Relaxed structures from a DFT study of ZnEt2 adsorbed on 4H-SiC(0001), with one OH on each top Si atom

They can include metastable forms and reference structures, such as a clean host or a free molecule. Learned potentials proposed many of the starting structures, and made any amorphous part.

A slab (C92H54O22Si88Zn), relaxed in r2SCAN+rVV10 with the first 66 atoms held:
257
Lattice="14.0911 0 0 -4.026 12.7843 0 0 0 35" pbc="T T F"
H 0 0 5
H 3.02 0.581 5
H 6.039 1.162 5
H 9.059 1.743 5
H 12.078 2.324 5
H 1.007 2.905 5
H 4.026 3.486 5
H 7.046 4.067 5
H 10.065 4.649 5
H -1.006 5.23 5
H 2.013 5.811 5
H 5.033 6.392 5
H 8.052 6.973 5
H 11.072 7.554 5
H 0 8.135 5
H 3.02 8.716 5
H 6.039 9.297 5
H 9.059 9.879 5
H -2.013 10.46 5
H 1.007 11.041 5
H 4.026 11.622 5
H 7.046 12.203 5
C 0 0 6.098
C 3.019 0.581 6.098
C 6.039 1.162 6.098
C 9.059 1.743 6.098
C 12.078 2.324 6.098
C 1.006 2.906 6.098
C 4.026 3.487 6.098
C 7.045 4.068 6.098
C 10.065 4.649 6.098
C -1.006 5.23 6.098
C 2.013 5.811 6.098
C 5.032 6.392 6.098
C 8.052 6.973 6.098
C 11.072 7.554 6.098
C 0 8.136 6.098
C 3.019 8.717 6.098
C 6.039 9.298 6.098
C 9.059 9.879 6.098
C -2.013 10.46 6.098
C 1.006 11.041 6.098
C 4.026 11.622 6.098
C 7.045 12.203 6.098
Si 9.394 0 6.729
Si 12.414 0.581 6.729
Si 1.342 1.162 6.729
Si 4.362 1.743 6.729
Si 7.381 2.324 6.729
Si 10.4 2.906 6.729
Si -0.671 3.487 6.729
Si 2.349 4.068 6.729
Si 5.368 4.649 6.729
Si 8.387 5.23 6.729
Si 11.407 5.811 6.729
Si 0.336 6.392 6.729
Si 3.355 6.973 6.729
Si 6.375 7.554 6.729
Si 9.394 8.136 6.729
Si -1.677 8.717 6.729
Si 1.342 9.298 6.729
Si 4.362 9.879 6.729
Si 7.381 10.46 6.729
Si 10.4 11.041 6.729
Si -0.671 11.622 6.729
Si 2.349 12.203 6.729
C 9.395 -0.001 8.617
C 12.413 0.582 8.617
C 1.343 1.161 8.617
C 4.361 1.744 8.617
C 7.382 2.324 8.617
C 10.4 2.906 8.617
C -0.67 3.486 8.617
C 2.348 4.069 8.617
C 5.369 4.648 8.617
C 8.387 5.231 8.617
C 11.408 5.81 8.617
C 0.335 6.393 8.617
C 3.356 6.973 8.617
C 6.374 7.555 8.617
C 9.395 8.135 8.617
C -1.678 8.717 8.617
C 1.343 9.297 8.617
C 4.361 9.88 8.617
C 7.382 10.459 8.617
C 10.4 11.042 8.617
C -0.67 11.621 8.617
C 2.348 12.204 8.617
Si -0.001 0.001 9.245
Si 3.02 0.58 9.246
Si 6.038 1.163 9.246
Si 9.059 1.742 9.245
Si 12.077 2.325 9.245
Si 1.007 2.904 9.246
Si 4.025 3.488 9.246
Si 7.046 4.066 9.246
Si 10.064 4.65 9.245
Si -1.006 5.228 9.245
Si 2.012 5.812 9.246
Si 5.033 6.391 9.246
Si 8.051 6.974 9.245
Si 11.072 7.553 9.245
Si -0.001 8.136 9.246
Si 3.02 8.715 9.246
Si 6.038 9.298 9.245
Si 9.059 9.877 9.245
Si -2.014 10.461 9.245
Si 1.007 11.04 9.245
Si 4.025 11.623 9.245
Si 7.046 12.202 9.245
C -0.002 0.003 11.129
C 3.023 0.578 11.129
C 6.037 1.165 11.129
C 9.062 1.74 11.128
C 12.076 2.327 11.128
C 1.01 2.902 11.129
C 4.024 3.49 11.129
C 7.049 4.064 11.129
C 10.063 4.652 11.129
C -1.003 5.226 11.128
C 2.011 5.814 11.13
C 5.036 6.389 11.129
C 8.05 6.976 11.129
C 11.075 7.551 11.128
C -0.002 8.138 11.129
C 3.023 8.713 11.129
C 6.037 9.3 11.128
C 9.062 9.875 11.129
C -2.016 10.463 11.128
C 1.01 11.038 11.128
C 4.024 11.625 11.128
C 7.049 12.2 11.128
Si 7.713 0.586 11.763
Si 10.74 1.157 11.764
Si -0.339 1.747 11.764
Si 2.688 2.32 11.765
Si 5.7 2.909 11.765
Si 8.727 3.482 11.764
Si 11.739 4.072 11.764
Si 0.675 4.644 11.764
Si 3.687 5.234 11.765
Si 6.714 5.806 11.764
Si 9.726 6.396 11.764
Si -1.339 6.967 11.762
Si 1.675 7.559 11.767
Si 4.701 8.13 11.764
Si 7.713 8.72 11.764
Si 10.74 9.292 11.764
Si -0.34 9.883 11.762
Si 2.688 10.456 11.763
Si 5.701 11.045 11.762
Si 8.727 11.617 11.764
Si -2.352 12.207 11.764
Si 0.675 12.779 11.764
C 7.703 0.59 13.654
C 10.743 1.146 13.655
C -0.35 1.751 13.655
C 2.691 2.309 13.656
C 5.689 2.912 13.658
C 8.73 3.47 13.656
C 11.728 4.075 13.655
C 0.677 4.633 13.655
C 3.676 5.238 13.657
C 6.717 5.794 13.655
C 9.715 6.4 13.655
C -1.337 6.955 13.652
C 1.664 7.564 13.662
C 4.703 8.12 13.655
C 7.703 8.724 13.655
C 10.743 9.281 13.655
C -0.351 9.886 13.652
C 2.691 10.446 13.654
C 5.691 11.048 13.652
C 8.73 11.606 13.655
C -2.363 12.211 13.655
C 0.677 12.768 13.657
Si 14.07 0.006 14.264
Si 3.022 0.56 14.265
Si 6.019 1.166 14.266
Si 9.063 1.721 14.264
Si 12.057 2.33 14.265
Si 1.01 2.884 14.265
Si 4.005 3.492 14.267
Si 7.05 4.045 14.266
Si 10.044 4.655 14.265
Si -1.003 5.207 14.265
Si 1.992 5.816 14.267
Si 5.037 6.37 14.264
Si 8.031 6.979 14.264
Si 11.075 7.531 14.264
Si -0.025 8.14 14.259
Si 3.024 8.699 14.267
Si 6.019 9.304 14.263
Si 9.063 9.856 14.264
Si -2.034 10.466 14.264
Si 1.009 11.017 14.261
Si 4.008 11.629 14.261
Si 7.05 12.18 14.263
O 2.984 0.438 15.913
O 5.89 1.143 15.914
O 9.033 1.596 15.913
O 11.929 2.319 15.913
O 0.976 2.759 15.913
O 3.879 3.476 15.916
O 7.021 3.922 15.914
O 9.917 4.644 15.913
O -1.033 5.085 15.913
O 1.857 5.784 15.914
O 5.008 6.248 15.913
O 7.903 6.969 15.913
O 11.046 7.406 15.912
O -0.167 8.132 15.907
O 3.018 8.6 15.919
O 5.889 9.294 15.913
O 9.034 9.731 15.913
O -2.159 10.459 15.914
O 0.961 10.878 15.909
O 3.9 11.621 15.909
O 7.019 12.055 15.912
O 9.917 12.779 15.913
H 3.812 0.705 16.341
H 0.219 0.792 16.325
H 9.874 1.848 16.326
H 6.269 1.927 16.34
H 1.814 3.017 16.33
H 12.296 3.117 16.325
H 7.863 4.172 16.326
H 4.249 4.269 16.334
H -0.189 5.324 16.327
H 10.284 5.442 16.325
H 5.852 6.49 16.325
H -2.199 7.647 16.322
H 8.269 7.767 16.325
H 3.883 8.832 16.296
H 0.188 8.936 16.317
H 9.877 9.978 16.325
H 6.248 10.097 16.323
H -1.811 11.269 16.319
H 7.862 12.302 16.324
H 4.275 12.419 16.315
H 2.253 6.544 16.367
H 1.76 11.195 16.358
H 3.57 7.077 18.076
H 1.012 7.366 18.067
H 2.605 11.897 18.092
H 0.033 11.999 18.117
Zn 1.853 9.593 18.839
C 2.939 6.873 18.945
C 1.63 7.674 18.917
C 2.007 11.522 18.929
H 4.801 0.551 18.994
H 2.757 5.792 18.959
C 0.656 12.246 18.98
H 3.537 7.106 19.829
H 1.037 7.439 19.809
H 2.592 11.764 19.824
H 0.086 11.976 19.872

A slab (C92H54O22Si88Zn), relaxed in r2SCAN+rVV10 with the first 66 atoms held:
257
Lattice="14.0911 0 0 -4.026 12.7843 0 0 0 35" pbc="T T F"
H 0 0 5
H 3.02 0.581 5
H 6.039 1.162 5
H 9.059 1.743 5
H 12.078 2.324 5
H 1.007 2.905 5
H 4.026 3.486 5
H 7.046 4.067 5
H 10.065 4.649 5
H -1.006 5.23 5
H 2.013 5.811 5
H 5.033 6.392 5
H 8.052 6.973 5
H 11.072 7.554 5
H 0 8.135 5
H 3.02 8.716 5
H 6.039 9.297 5
H 9.059 9.879 5
H -2.013 10.46 5
H 1.007 11.041 5
H 4.026 11.622 5
H 7.046 12.203 5
C 0 0 6.098
C 3.019 0.581 6.098
C 6.039 1.162 6.098
C 9.059 1.743 6.098
C 12.078 2.324 6.098
C 1.006 2.906 6.098
C 4.026 3.487 6.098
C 7.045 4.068 6.098
C 10.065 4.649 6.098
C -1.006 5.23 6.098
C 2.013 5.811 6.098
C 5.032 6.392 6.098
C 8.052 6.973 6.098
C 11.072 7.554 6.098
C 0 8.136 6.098
C 3.019 8.717 6.098
C 6.039 9.298 6.098
C 9.059 9.879 6.098
C -2.013 10.46 6.098
C 1.006 11.041 6.098
C 4.026 11.622 6.098
C 7.045 12.203 6.098
Si 9.394 0 6.729
Si 12.414 0.581 6.729
Si 1.342 1.162 6.729
Si 4.362 1.743 6.729
Si 7.381 2.324 6.729
Si 10.4 2.906 6.729
Si -0.671 3.487 6.729
Si 2.349 4.068 6.729
Si 5.368 4.649 6.729
Si 8.387 5.23 6.729
Si 11.407 5.811 6.729
Si 0.336 6.392 6.729
Si 3.355 6.973 6.729
Si 6.375 7.554 6.729
Si 9.394 8.136 6.729
Si -1.677 8.717 6.729
Si 1.342 9.298 6.729
Si 4.362 9.879 6.729
Si 7.381 10.46 6.729
Si 10.4 11.041 6.729
Si -0.671 11.622 6.729
Si 2.349 12.203 6.729
C 9.395 -0.001 8.617
C 12.413 0.582 8.617
C 1.343 1.161 8.617
C 4.361 1.744 8.617
C 7.382 2.324 8.617
C 10.4 2.906 8.617
C -0.67 3.486 8.617
C 2.348 4.069 8.617
C 5.369 4.648 8.617
C 8.387 5.231 8.617
C 11.408 5.81 8.617
C 0.335 6.393 8.617
C 3.356 6.973 8.617
C 6.374 7.555 8.617
C 9.395 8.135 8.617
C -1.678 8.717 8.617
C 1.343 9.297 8.617
C 4.361 9.88 8.617
C 7.381 10.459 8.617
C 10.4 11.042 8.617
C -0.67 11.621 8.617
C 2.348 12.204 8.617
Si -0.001 0.001 9.245
Si 3.02 0.58 9.245
Si 6.038 1.163 9.246
Si 9.059 1.742 9.245
Si 12.077 2.325 9.245
Si 1.007 2.904 9.245
Si 4.025 3.488 9.246
Si 7.046 4.066 9.245
Si 10.064 4.649 9.245
Si -1.006 5.229 9.246
Si 2.012 5.812 9.246
Si 5.033 6.391 9.245
Si 8.051 6.974 9.245
Si 11.072 7.553 9.245
Si -0.001 8.136 9.246
Si 3.02 8.715 9.246
Si 6.038 9.298 9.246
Si 9.059 9.877 9.245
Si -2.014 10.461 9.245
Si 1.007 11.04 9.246
Si 4.025 11.623 9.246
Si 7.046 12.202 9.245
C -0.002 0.003 11.128
C 3.023 0.578 11.128
C 6.037 1.165 11.129
C 9.062 1.74 11.129
C 12.076 2.327 11.128
C 1.01 2.902 11.129
C 4.024 3.49 11.129
C 7.049 4.064 11.128
C 10.063 4.651 11.127
C -1.003 5.226 11.129
C 2.011 5.814 11.129
C 5.035 6.389 11.128
C 8.049 6.976 11.129
C 11.075 7.551 11.128
C -0.003 8.138 11.129
C 3.023 8.713 11.13
C 6.037 9.3 11.129
C 9.062 9.875 11.129
C -2.015 10.463 11.128
C 1.01 11.037 11.129
C 4.024 11.625 11.129
C 7.048 12.2 11.128
Si 7.713 0.585 11.764
Si 10.74 1.157 11.764
Si -0.339 1.747 11.764
Si 2.688 2.319 11.764
Si 5.699 2.909 11.764
Si 8.727 3.481 11.763
Si 11.739 4.071 11.763
Si 0.675 4.644 11.764
Si 3.687 5.234 11.765
Si 6.713 5.805 11.763
Si 9.726 6.395 11.761
Si -1.338 6.968 11.765
Si 1.674 7.558 11.765
Si 4.701 8.13 11.765
Si 7.713 8.721 11.764
Si 10.74 9.292 11.763
Si -0.339 9.883 11.764
Si 2.688 10.454 11.765
Si 5.7 11.045 11.764
Si 8.727 11.618 11.763
Si -2.352 12.207 11.763
Si 0.675 12.779 11.764
C 7.702 0.589 13.656
C 10.742 1.146 13.655
C -0.35 1.751 13.655
C 2.691 2.308 13.656
C 5.689 2.913 13.656
C 8.729 3.47 13.655
C 11.728 4.074 13.654
C 0.677 4.633 13.656
C 3.676 5.238 13.656
C 6.716 5.794 13.653
C 9.715 6.398 13.652
C -1.337 6.957 13.658
C 1.663 7.562 13.657
C 4.705 8.119 13.658
C 7.704 8.725 13.658
C 10.743 9.281 13.654
C -0.35 9.886 13.656
C 2.691 10.443 13.657
C 5.689 11.049 13.656
C 8.729 11.607 13.653
C -2.363 12.211 13.654
C 0.678 12.768 13.656
Si 14.07 0.006 14.263
Si 3.023 0.558 14.265
Si 6.018 1.168 14.265
Si 9.062 1.72 14.265
Si 12.057 2.33 14.264
Si 1.01 2.883 14.265
Si 4.005 3.493 14.266
Si 7.049 4.045 14.264
Si 10.044 4.653 14.263
Si -1.004 5.206 14.264
Si 1.991 5.817 14.267
Si 5.037 6.369 14.267
Si 8.032 6.978 14.258
Si 11.072 7.531 14.262
Si -0.022 8.141 14.267
Si 3.023 8.694 14.267
Si 6.019 9.304 14.266
Si 9.064 9.859 14.263
Si -2.034 10.466 14.262
Si 1.01 11.018 14.266
Si 4.005 11.628 14.265
Si 7.049 12.181 14.264
O 2.993 0.432 15.913
O 5.89 1.157 15.914
O 9.034 1.598 15.913
O 11.93 2.318 15.913
O 0.979 2.757 15.913
O 3.878 3.481 15.914
O 7.021 3.921 15.913
O 9.919 4.642 15.912
O -1.039 5.077 15.911
O 1.863 5.805 15.915
O 5.005 6.242 15.915
O 7.903 6.949 15.903
O 11.025 7.403 15.913
O -0.154 8.125 15.914
O 2.993 8.569 15.915
O 5.895 9.295 15.915
O 9.055 9.756 15.914
O -2.166 10.459 15.911
O 0.98 10.894 15.914
O 3.88 11.617 15.914
O 7.02 12.056 15.913
O 9.918 12.779 15.912
H 3.835 0.68 16.326
H 0.218 0.793 16.323
H 9.878 1.844 16.324
H 6.253 1.957 16.326
H 1.819 3.01 16.328
H 12.299 3.115 16.325
H 7.866 4.163 16.323
H 4.243 4.28 16.326
H -0.21 5.348 16.335
H 10.293 5.44 16.319
H 5.845 6.483 16.338
H 2.23 6.601 16.329
H -2.238 7.667 16.346
H 3.836 8.813 16.329
H 0.218 8.913 16.338
H 9.9 10.042 16.299
H 6.249 10.1 16.326
H 1.821 11.143 16.328
H -1.792 11.253 16.324
H 7.862 12.302 16.325
H 4.244 12.416 16.326
H 8.245 7.736 16.353
H -1.804 6.317 18.096
H 7.494 8.594 18.054
H -1.929 8.898 18.077
H 7.58 6.036 18.273
Zn 9.874 8.177 18.817
C 7.941 8.095 18.921
C -2.289 8.295 18.92
C -1.566 6.941 18.96
H -0.477 7.059 18.975
C 7.331 6.699 19.104
H 6.238 6.738 19.172
H -1.839 6.367 19.849
H 7.669 8.727 19.776
H -2.035 8.873 19.816
H 7.687 6.217 20.017

A slab (C92H54O22Si88Zn), relaxed in r2SCAN+rVV10 with the first 66 atoms held:
257
Lattice="14.0911 0 0 -4.026 12.7843 0 0 0 35" pbc="T T F"
H 0 0 5
H 3.02 0.581 5
H 6.039 1.162 5
H 9.059 1.743 5
H 12.078 2.324 5
H 1.007 2.905 5
H 4.026 3.486 5
H 7.046 4.067 5
H 10.065 4.649 5
H -1.006 5.23 5
H 2.013 5.811 5
H 5.033 6.392 5
H 8.052 6.973 5
H 11.072 7.554 5
H 0 8.135 5
H 3.02 8.716 5
H 6.039 9.297 5
H 9.059 9.879 5
H -2.013 10.46 5
H 1.007 11.041 5
H 4.026 11.622 5
H 7.046 12.203 5
C 0 0 6.098
C 3.019 0.581 6.098
C 6.039 1.162 6.098
C 9.059 1.743 6.098
C 12.078 2.324 6.098
C 1.006 2.906 6.098
C 4.026 3.487 6.098
C 7.045 4.068 6.098
C 10.065 4.649 6.098
C -1.006 5.23 6.098
C 2.013 5.811 6.098
C 5.032 6.392 6.098
C 8.052 6.973 6.098
C 11.072 7.554 6.098
C 0 8.136 6.098
C 3.019 8.717 6.098
C 6.039 9.298 6.098
C 9.059 9.879 6.098
C -2.013 10.46 6.098
C 1.006 11.041 6.098
C 4.026 11.622 6.098
C 7.045 12.203 6.098
Si 9.394 0 6.729
Si 12.414 0.581 6.729
Si 1.342 1.162 6.729
Si 4.362 1.743 6.729
Si 7.381 2.324 6.729
Si 10.4 2.906 6.729
Si -0.671 3.487 6.729
Si 2.349 4.068 6.729
Si 5.368 4.649 6.729
Si 8.387 5.23 6.729
Si 11.407 5.811 6.729
Si 0.336 6.392 6.729
Si 3.355 6.973 6.729
Si 6.375 7.554 6.729
Si 9.394 8.136 6.729
Si -1.677 8.717 6.729
Si 1.342 9.298 6.729
Si 4.362 9.879 6.729
Si 7.381 10.46 6.729
Si 10.4 11.041 6.729
Si -0.671 11.622 6.729
Si 2.349 12.203 6.729
C 9.395 -0.001 8.617
C 12.413 0.582 8.617
C 1.343 1.161 8.617
C 4.361 1.744 8.617
C 7.382 2.324 8.617
C 10.4 2.907 8.617
C -0.67 3.486 8.617
C 2.348 4.069 8.617
C 5.369 4.648 8.617
C 8.387 5.231 8.617
C 11.408 5.811 8.617
C 0.335 6.393 8.617
C 3.356 6.973 8.617
C 6.374 7.555 8.617
C 9.395 8.135 8.617
C -1.678 8.717 8.617
C 1.343 9.297 8.617
C 4.361 9.88 8.617
C 7.382 10.459 8.617
C 10.4 11.042 8.617
C -0.67 11.621 8.617
C 2.348 12.204 8.617
Si -0.001 0.001 9.246
Si 3.02 0.58 9.245
Si 6.038 1.163 9.245
Si 9.059 1.742 9.245
Si 12.077 2.326 9.245
Si 1.007 2.904 9.245
Si 4.025 3.487 9.245
Si 7.046 4.066 9.245
Si 10.064 4.65 9.246
Si -1.006 5.229 9.245
Si 2.012 5.812 9.246
Si 5.034 6.391 9.245
Si 8.051 6.974 9.246
Si 11.072 7.553 9.246
Si -0.001 8.136 9.246
Si 3.02 8.715 9.245
Si 6.038 9.299 9.245
Si 9.06 9.878 9.246
Si -2.014 10.461 9.246
Si 1.007 11.04 9.246
Si 4.025 11.623 9.245
Si 7.047 12.202 9.245
C -0.002 0.003 11.129
C 3.023 0.577 11.129
C 6.037 1.165 11.128
C 9.062 1.74 11.128
C 12.076 2.327 11.129
C 1.01 2.901 11.127
C 4.024 3.489 11.128
C 7.049 4.064 11.129
C 10.063 4.652 11.129
C -1.004 5.226 11.128
C 2.011 5.814 11.129
C 5.036 6.388 11.128
C 8.05 6.976 11.129
C 11.075 7.551 11.129
C -0.002 8.138 11.13
C 3.023 8.713 11.129
C 6.037 9.3 11.129
C 9.062 9.875 11.129
C -2.015 10.463 11.129
C 1.01 11.037 11.129
C 4.024 11.625 11.128
C 7.049 12.2 11.128
Si 7.713 0.586 11.763
Si 10.74 1.157 11.764
Si -0.34 1.747 11.764
Si 2.688 2.319 11.764
Si 5.7 2.909 11.764
Si 8.727 3.482 11.764
Si 11.739 4.072 11.764
Si 0.674 4.643 11.762
Si 3.687 5.233 11.762
Si 6.714 5.806 11.764
Si 9.726 6.396 11.765
Si -1.338 6.968 11.765
Si 1.675 7.559 11.765
Si 4.701 8.13 11.764
Si 7.714 8.72 11.763
Si 10.741 9.292 11.765
Si -0.339 9.883 11.764
Si 2.689 10.454 11.764
Si 5.7 11.046 11.763
Si 8.727 11.617 11.764
Si -2.352 12.207 11.764
Si 0.675 12.779 11.764
C 7.702 0.59 13.654
C 10.743 1.146 13.655
C -0.35 1.751 13.655
C 2.691 2.308 13.655
C 5.689 2.914 13.656
C 8.73 3.471 13.656
C 11.728 4.076 13.656
C 0.677 4.631 13.651
C 3.677 5.237 13.653
C 6.716 5.795 13.656
C 9.715 6.4 13.657
C -1.334 6.956 13.657
C 1.665 7.564 13.659
C 4.704 8.118 13.655
C 7.704 8.724 13.654
C 10.743 9.281 13.657
C -0.349 9.888 13.655
C 2.691 10.443 13.657
C 5.689 11.05 13.653
C 8.73 11.606 13.656
C -2.363 12.211 13.656
C 0.678 12.768 13.656
Si 14.07 0.006 14.265
Si 3.023 0.558 14.265
Si 6.018 1.168 14.265
Si 9.063 1.721 14.264
Si 12.057 2.33 14.265
Si 1.01 2.883 14.264
Si 4.005 3.492 14.264
Si 7.049 4.045 14.265
Si 10.044 4.655 14.266
Si -1.001 5.206 14.267
Si 1.992 5.815 14.256
Si 5.036 6.368 14.264
Si 8.03 6.98 14.266
Si 11.076 7.531 14.267
Si -0.021 8.143 14.263
Si 3.027 8.695 14.27
Si 6.02 9.305 14.259
Si 9.063 9.856 14.265
Si -2.034 10.466 14.265
Si 1.011 11.018 14.265
Si 4.005 11.63 14.262
Si 7.049 12.181 14.265
O 2.994 0.435 15.914
O 5.891 1.157 15.913
O 9.032 1.596 15.913
O 11.929 2.318 15.913
O 0.977 2.759 15.912
O 3.878 3.484 15.914
O 7.02 3.922 15.914
O 9.915 4.643 15.914
O -1.031 5.079 15.915
O 1.854 5.787 15.9
O 5.004 6.24 15.915
O 7.897 6.968 15.914
O 11.046 7.405 15.915
O -0.144 8.14 15.912
O 3.024 8.583 15.925
O 5.888 9.289 15.905
O 9.031 9.731 15.914
O -2.158 10.456 15.914
O 0.984 10.891 15.914
O 3.876 11.624 15.91
O 7.016 12.056 15.913
O 9.917 12.78 15.914
H 3.836 0.685 16.326
H 0.214 0.795 16.326
H 9.874 1.842 16.326
H 6.258 1.954 16.326
H 1.816 3.007 16.329
H 12.296 3.116 16.326
H 7.863 4.169 16.326
H 4.249 4.281 16.322
H -0.183 5.298 16.333
H 10.283 5.44 16.328
H 5.85 6.478 16.326
H 2.162 6.591 16.344
H -2.203 7.647 16.33
H 8.259 7.766 16.33
H 3.891 8.81 16.305
H 0.199 8.951 16.319
H 9.872 9.978 16.329
H 6.242 10.082 16.337
H 1.826 11.144 16.325
H -1.799 11.258 16.324
H 7.856 12.304 16.33
H 4.248 12.42 16.322
H 0.751 7.035 18.032
H 5.443 8.024 18.114
H 4.36 10.344 18.078
H 1.845 4.731 18.255
Zn 3.086 7.575 18.846
C 1.333 6.753 18.915
C 4.837 8.387 18.95
C 4.841 9.922 18.963
H 5.859 10.328 18.999
H 0.323 4.819 19.134
C 1.338 5.228 19.085
H 0.812 7.215 19.763
H 4.311 10.32 19.832
H 5.325 8.008 19.856
H 1.847 4.923 20.003
